Relaxed structures from a DFT study of a regular O atom near the interface of amorphous Al2O3 on amorphous InGa3Zn2O8

They can include metastable forms and reference structures, such as a clean host or a free molecule. Learned potentials proposed many of the starting structures, and made any amorphous part.

A reaction's end (Al52Ga30HIn10O158Zn20, charge +1), relaxed in HSE06:
271
Lattice="11 0 0 0 11 0 0 0 25.3497" pbc="T T T"
Ga 8.393 3.907 0.222
O 7.892 9.376 0.219
In 2.581 3.916 0.342
O 0.28 9.928 0.289
Zn 7.494 0.294 0.683
Zn 3.601 0.729 0.655
Ga 5.6 5.224 0.93
O 5.887 7.168 0.895
Ga 9.589 9.113 0.943
Ga 3.284 7.306 0.989
O 3.733 5.499 1.062
O 8.91 5.498 1.141
In 10.898 6.2 1.144
O 5.788 3.168 1.184
O 1.451 7.72 1.218
Zn 0.004 2.942 1.644
O 9.053 2.869 1.601
O 0.356 1.028 1.735
O 2.939 2.357 1.667
O 3.263 10.194 1.753
Zn 1.42 9.834 1.908
O 6.284 0.354 2.202
O 8.988 10.551 2.163
O 9.91 7.798 2.344
O 0.661 4.618 2.415
Ga 6.055 2.105 2.618
O 3.971 7.858 2.634
O 6.027 5.449 2.779
Zn 8.325 6.362 2.828
Ga 5.692 7.287 3.022
Ga 10.264 0.473 3.127
O 7.333 7.991 3.234
Zn 8.752 3.616 3.317
Ga 3.868 9.947 3.447
Ga 2.839 2.048 3.451
In 7.3 10.017 3.492
O 0.348 9.93 3.611
O 7.281 2.448 3.943
O 4.654 2.548 3.854
Zn 4.815 4.593 3.94
Ga 10.601 8.243 3.978
O 2.874 0.4 4.147
Ga 1.288 4.745 4.107
O 1.007 6.949 4.247
Zn 3.079 7.131 4.231
O 9.968 1.903 4.293
O 8.708 5.191 4.352
O 5.429 9.805 4.381
O 1.753 2.944 4.594
O 3.074 5.209 4.574
O 2.979 8.945 4.942
O 5.069 7.198 5.006
O 8.623 10.696 4.98
Zn 1.631 10.359 5.128
Ga 8.262 1.521 5.24
H 1.11 7.02 5.219
Ga 5.421 2.436 5.581
O 9.932 8.032 5.633
O 5.852 4.24 5.657
O 0.507 4.73 5.819
Zn 10.625 2.961 5.924
Ga 4.643 8.85 5.906
O 6.598 1.153 6.13
In 7.751 4.945 6.221
Zn 4.788 5.944 6.413
O 8.709 2.834 6.541
In 2.402 3.855 6.567
O 3.985 2.427 6.747
Zn 10.625 6.326 6.684
In 9.052 9.576 6.741
O 0.581 10.313 6.694
O 4.495 10.428 6.956
O 7.03 9.167 7.206
O 1.321 7.105 7.263
Ga 6.25 10.811 7.396
O 0.903 2.51 7.471
O 9.125 5.644 7.515
O 6.283 6.008 7.645
O 3.583 5.129 7.702
O 4.217 8.016 7.712
Zn 1.437 0.638 7.767
Ga 0.836 8.764 7.751
O 8.826 0.23 8.142
O 10.099 8.751 8.424
Ga 4.387 1.901 8.457
In 7.997 2.203 8.533
Ga 3.826 9.752 8.614
O 6.074 1.162 8.71
Zn 2.815 6.727 8.666
In 6.149 7.816 8.783
O 3.095 0.696 8.851
Ga 5.408 4.832 8.938
O 2.032 9.423 8.928
O 7.072 3.983 9.079
Ga 0.337 2.747 9.262
Zn 8.715 5.115 9.307
O 9.613 3.205 9.571
O 4.424 3.307 9.62
O 5.445 9.7 9.584
O 0.242 0.869 9.699
O 1.575 3.967 9.855
Ga 9.479 7.911 9.925
Ga 9.56 10.979 9.855
O 4.844 6.302 9.959
O 7.759 7.317 9.968
Zn 1.916 0.022 10.356
O 10.029 6.232 10.384
Zn 6.247 0.233 10.575
O 8.174 1.032 10.596
O 2.044 6.913 10.579
Ga 3.051 3.356 10.841
O 9.786 9.48 10.977
In 0.696 5.402 11.213
O 2.976 9.792 11.337
O 2.423 1.743 11.492
In 9.143 2.611 11.718
Zn 7.846 6.328 11.766
Ga 4.46 6.355 11.77
Ga 2.189 8.263 11.865
O 3.575 4.661 12.04
O 5.306 1.019 12.081
O 10.976 3.547 12.079
O 8.181 4.463 12.151
O 6.082 6.929 12.416
Zn 3.669 0.138 12.542
O 10.292 1.057 12.807
Ga 1.07 1.536 12.793
Ga 9.867 9.11 12.847
O 3.484 7.451 12.954
O 8.504 7.862 12.96
O 0.629 8.32 12.974
O 0.669 5.648 13.302
Ga 6.194 1.854 13.42
O 1.967 0.058 13.512
O 8.038 2.106 13.626
Ga 6.752 8.257 13.553
O 6.001 3.662 13.697
Zn 4.128 4.135 13.78
Al 7.829 4.096 13.845
O 6.58 10.049 13.794
Al 0.158 4.066 13.854
O 1.382 2.794 14.036
Al 0.725 7.072 14.274
O 9.732 10.028 14.435
Ga 9.46 0.945 14.581
O 9.54 4.031 14.599
O 7.513 5.613 14.805
Al 3.758 7.504 14.801
O 4.224 5.715 15.014
O 5.54 1.365 15.132
O 5.793 7.623 15.097
O 3.408 9.305 15.079
Al 2.042 10.479 15.146
O 2.116 6.822 15.267
O 10.355 7.291 15.323
Al 6.504 10.851 15.331
O 3.329 3.443 15.518
Al 5.894 5.804 15.636
Al 8.798 6.501 15.736
Al 1.521 2.521 15.813
O 8.098 0.383 15.916
O 10.576 1.917 15.872
O 0.855 4.304 15.865
Al 2.559 5.145 15.857
Al 9.989 9.002 15.936
O 2.34 0.96 16.045
O 0.719 9.658 16.035
O 8.308 8.226 16.092
Al 4.838 2.713 16.172
Al 9.875 3.579 16.381
O 5.867 4.142 16.493
O 5.782 9.81 16.529
Al 6.638 8.223 16.741
Al 4.116 9.355 16.72
O 9.065 5.199 16.94
O 8.177 2.89 16.963
O 4.116 7.648 17.013
O 6.757 6.387 17.182
Al 7.394 4.44 17.362
Al 8.071 1.229 17.475
O 2.656 5.316 17.602
O 2.971 10.2 17.636
O 4.405 1.958 17.665
O 1.646 2.581 17.762
Al 1.216 9.63 17.764
Al 2.783 1.032 17.903
Al 2.952 6.984 18.148
O 10.291 9.132 18.113
O 10.433 3.49 18.196
O 1.496 7.969 18.24
O 6.644 0.64 18.334
Al 1.296 4.346 18.347
O 9.473 0.834 18.481
Al 0.037 1.819 18.526
O 6.947 8.552 18.465
O 1.011 0.224 18.575
O 0.234 5.742 18.628
Al 7.357 6.853 18.93
Al 9.571 5.076 18.956
Al 10.856 7.455 18.964
O 7.61 4.798 19.087
O 9.102 6.88 19.086
Al 5.238 1.575 19.207
Al 9.565 10.266 19.34
Al 6.487 10.085 19.367
O 3.503 0.947 19.664
O 4.844 9.369 19.671
O 3.574 6.811 19.772
O 6.052 2.936 20.138
O 2.019 4.25 20.064
O 6.08 6.467 20.107
O 0.596 1.911 20.236
O 8.065 10.084 20.223
Al 1.109 0.162 20.462
Al 6.261 4.724 20.521
O 5.821 0.484 20.622
Al 5.016 7.85 20.646
O 2.229 9.751 20.611
O 9.876 4.715 20.687
O 0.286 7.521 20.687
Al 3.901 10.497 20.673
Al 3.051 5.513 20.819
O 10.555 10.347 20.761
Al 1.434 3.036 21.232
O 4.487 4.65 21.426
Al 6.675 1.835 21.47
Al 0.149 5.838 21.52
Al 1.834 8.156 21.537
O 6.337 8.598 21.665
O 1.899 6.258 21.917
O 3.701 8.158 21.911
Al 7.71 9.578 21.886
O 8.35 2.349 21.974
O 7.285 4.893 22.038
Al 8.964 4.208 22.142
O 2.81 2.443 22.238
O 1.118 0.42 22.261
O 0.542 3.985 22.381
O 4.029 10.919 22.492
Al 4.252 3.384 22.637
Al 10.736 10.199 22.57
O 9.21 9.077 22.698
O 5.738 2.455 22.841
O 9.927 6.042 22.79
O 7.213 0.092 22.862
Al 2.592 0.821 23.03
O 0.915 8.851 23.043
Al 8.536 1.354 23.457
Al 6.68 5.775 23.455
Al 9.359 7.497 23.515
Al 4.302 7.933 23.519
Al 5.489 10.788 23.53
O 5.124 6.432 23.628
O 10.053 0.496 23.862
O 9.345 3.782 23.935
Al 0.107 3.991 24.041
O 7.7 7.12 24.006
O 5.468 9.143 24.211
O 4.141 3.48 24.395
O 2.16 0.577 24.686
O 2.944 8.049 24.661
Al 5.8 2.593 24.752
O 6.727 4.56 24.816
Al 1.114 8.442 24.788
O 5.204 0.863 24.903
O 7.614 1.913 24.871
O 0.992 5.159 25.015
O 10.341 7.742 24.984
O 0.589 2.629 25.063
Al 6.706 8.172 25.061
Al 0.446 0.789 25.2

A reaction's end (Al52Ga30HIn10O158Zn20, charge +1), relaxed in HSE06:
271
Lattice="11 0 0 0 11 0 0 0 25.3497" pbc="T T T"
Ga 8.348 3.918 0.207
O 7.828 9.387 0.207
O 0.261 9.913 0.256
In 2.519 3.909 0.39
Zn 7.433 0.312 0.669
Zn 3.59 0.679 0.651
O 5.582 7.202 0.683
Ga 9.556 9.116 0.876
Ga 5.531 5.259 0.953
Ga 3.447 7.344 0.977
O 3.672 5.471 1.124
O 8.927 5.471 1.145
O 5.78 3.202 1.197
In 10.95 6.21 1.192
O 1.505 7.73 1.169
O 2.959 2.3 1.648
O 8.96 2.845 1.596
Zn 10.903 2.889 1.603
O 0.334 1.006 1.718
O 3.274 10.118 1.731
Zn 1.424 9.707 1.858
O 8.951 10.544 2.139
O 6.26 0.376 2.231
O 0.717 4.486 2.279
O 9.824 7.819 2.253
Ga 6.016 2.127 2.623
Zn 8.265 6.414 2.737
O 5.952 5.53 2.804
O 3.917 7.809 2.777
Ga 10.257 0.418 3.095
O 7.217 7.985 3.118
Zn 8.676 3.68 3.258
Ga 2.79 2.002 3.422
Ga 5.587 7.29 3.416
Ga 3.843 9.86 3.436
In 7.278 9.991 3.457
O 0.351 9.871 3.567
O 4.599 2.569 3.848
Zn 4.682 4.608 3.875
O 0.833 6.742 3.859
Ga 10.635 8.135 3.879
O 7.223 2.52 3.965
Ga 1.182 4.814 4.013
O 2.885 0.35 4.137
Zn 2.689 7.146 4.24
O 9.927 1.836 4.277
O 8.664 5.244 4.303
O 5.403 9.684 4.375
O 1.702 2.932 4.533
O 2.998 5.223 4.581
O 2.933 8.889 5.024
O 8.546 10.689 4.979
Zn 1.589 10.331 5.082
Ga 8.213 1.516 5.197
O 5.152 7.166 5.256
Ga 5.396 2.476 5.55
O 9.836 8.056 5.496
O 5.785 4.292 5.645
O 0.373 4.672 5.718
Zn 10.614 2.878 5.847
Ga 4.59 8.815 5.95
O 6.53 1.144 6.075
In 7.709 4.919 6.149
Zn 10.472 6.331 6.277
In 2.314 3.85 6.434
O 8.661 2.828 6.525
Zn 4.687 5.819 6.551
In 9.097 9.591 6.703
O 0.585 10.308 6.683
O 3.979 2.529 6.758
O 1.146 7.159 7.002
O 4.498 10.371 6.993
H 1.927 6.557 7.134
O 7.079 9.194 7.242
O 0.925 2.473 7.432
O 9.061 5.722 7.405
Ga 6.251 10.825 7.373
O 3.052 5.448 7.51
Zn 1.503 0.613 7.746
Ga 0.871 8.774 7.747
O 6.195 5.878 7.797
O 4.238 7.994 7.909
O 8.914 0.232 8.14
Ga 4.42 1.956 8.438
O 10.135 8.719 8.381
In 8.095 2.188 8.533
O 6.117 1.216 8.673
Ga 3.872 9.754 8.701
In 6.238 7.847 8.755
O 3.155 0.726 8.863
O 2.048 9.448 8.913
Zn 3.179 6.639 9.067
Ga 0.451 2.735 9.235
Zn 8.942 5.096 9.204
Ga 5.726 4.798 9.252
O 7.304 3.947 9.351
O 9.74 3.206 9.537
O 4.467 3.402 9.576
O 5.524 9.74 9.607
O 0.316 0.869 9.707
O 1.648 3.967 9.888
Ga 9.524 7.924 9.905
Ga 9.633 10.99 9.858
O 7.799 7.343 9.981
O 4.891 6.232 10.11
O 10.115 6.249 10.333
Zn 1.967 0.041 10.373
Zn 6.315 0.269 10.567
O 8.241 1.054 10.581
O 2.095 6.922 10.677
Ga 3.121 3.368 10.866
O 9.854 9.482 10.964
In 0.727 5.391 11.245
O 3.045 9.789 11.314
O 2.494 1.752 11.506
In 9.194 2.642 11.707
Zn 7.919 6.346 11.77
Ga 4.521 6.338 11.937
Ga 2.246 8.295 11.942
O 5.36 1.048 12.07
O 0.022 3.558 12.107
O 3.623 4.645 12.1
O 8.254 4.493 12.173
Zn 3.73 0.148 12.538
O 6.159 6.916 12.471
O 10.336 1.054 12.794
Ga 1.113 1.539 12.799
Ga 9.915 9.138 12.852
O 3.541 7.489 13.025
O 8.555 7.889 12.953
O 0.674 8.344 13.01
O 0.683 5.67 13.323
Ga 6.244 1.863 13.428
O 2.021 0.051 13.5
O 8.085 2.111 13.617
Ga 6.81 8.265 13.593
O 6.049 3.676 13.679
Zn 4.164 4.089 13.834
O 6.601 10.056 13.802
Al 0.203 4.078 13.9
Al 7.872 4.115 13.853
O 1.426 2.791 14.041
Al 0.745 7.086 14.309
O 9.754 10.042 14.444
Ga 9.483 0.954 14.58
O 9.567 4.034 14.614
O 7.543 5.629 14.811
Al 3.792 7.525 14.888
O 4.251 5.718 15.024
O 5.564 1.377 15.131
O 5.819 7.631 15.12
O 3.443 9.331 15.109
Al 2.074 10.488 15.15
O 2.14 6.83 15.293
Al 6.521 10.855 15.342
O 10.372 7.303 15.352
O 3.358 3.441 15.541
Al 5.924 5.808 15.641
Al 1.54 2.525 15.822
O 0.889 4.315 15.831
Al 8.815 6.512 15.762
O 8.113 0.392 15.919
O 10.596 1.926 15.867
Al 2.584 5.148 15.864
O 2.359 0.97 16.047
Al 10.007 9.02 15.963
O 0.744 9.669 16.03
O 8.319 8.24 16.091
Al 4.861 2.707 16.196
Al 9.863 3.567 16.39
O 5.886 4.142 16.489
O 5.803 9.815 16.541
Al 6.661 8.231 16.76
Al 4.138 9.38 16.763
O 9.068 5.194 16.947
O 8.178 2.887 16.968
O 4.105 7.657 16.997
O 6.771 6.39 17.187
Al 7.4 4.438 17.377
Al 8.064 1.225 17.487
O 2.665 5.315 17.607
O 2.972 10.217 17.65
O 4.415 1.954 17.677
O 1.655 2.595 17.76
Al 1.227 9.646 17.765
Al 2.786 1.045 17.919
Al 2.943 6.988 18.144
O 10.288 9.146 18.081
O 10.442 3.495 18.184
O 1.494 7.981 18.232
O 6.642 0.631 18.342
Al 1.297 4.355 18.353
O 9.479 0.845 18.471
Al 0.038 1.828 18.523
O 6.947 8.545 18.485
O 1.005 0.24 18.568
O 0.232 5.754 18.591
Al 9.574 5.086 18.946
Al 7.355 6.844 18.949
Al 10.855 7.459 18.95
O 7.613 4.803 19.093
O 9.103 6.889 19.071
Al 5.242 1.563 19.223
Al 9.569 10.278 19.327
Al 6.48 10.07 19.409
O 4.809 9.376 19.62
O 3.497 0.953 19.672
O 3.565 6.81 19.764
O 6.064 2.924 20.136
O 1.989 4.266 20.069
O 6.061 6.455 20.101
O 0.584 1.923 20.233
O 8.081 10.121 20.213
Al 1.093 0.176 20.463
Al 6.239 4.713 20.53
O 5.816 0.474 20.63
Al 5.005 7.856 20.615
O 2.197 9.762 20.581
O 9.883 4.72 20.666
O 0.281 7.518 20.67
Al 3.874 10.48 20.667
Al 3.044 5.516 20.819
O 10.552 10.341 20.752
Al 1.404 3.053 21.238
O 4.463 4.609 21.389
Al 6.673 1.832 21.482
Al 0.141 5.845 21.521
Al 1.82 8.171 21.518
O 6.351 8.649 21.55
O 1.897 6.274 21.914
O 3.687 8.227 21.861
Al 7.715 9.61 21.872
O 8.345 2.368 21.969
O 7.276 4.891 22.032
Al 8.964 4.236 22.134
O 2.772 2.463 22.249
O 1.096 0.427 22.259
O 0.506 4.005 22.379
O 4.004 10.953 22.473
Al 10.723 10.196 22.569
Al 4.222 3.392 22.65
O 9.193 9.077 22.699
O 7.206 0.126 22.842
O 5.706 2.452 22.844
O 9.869 6.045 22.752
Al 2.567 0.836 23.027
O 0.911 8.851 23.021
Al 6.65 5.783 23.435
O 5.089 6.426 23.398
Al 8.534 1.389 23.458
Al 9.325 7.489 23.516
Al 4.282 7.935 23.465
Al 5.471 10.83 23.496
O 10.031 0.495 23.857
O 9.322 3.784 23.934
Al 0.086 3.987 24.047
O 7.657 7.13 24.019
O 5.457 9.166 24.108
O 4.105 3.484 24.411
O 2.959 8.036 24.627
O 2.153 0.558 24.68
Al 5.761 2.611 24.761
O 6.68 4.604 24.826
Al 1.128 8.405 24.76
O 5.207 0.858 24.913
O 7.581 1.939 24.859
O 0.565 2.607 25.042
O 0.967 5.169 24.988
O 10.338 7.723 24.955
Al 6.632 8.203 25.029
Al 0.439 0.765 25.191
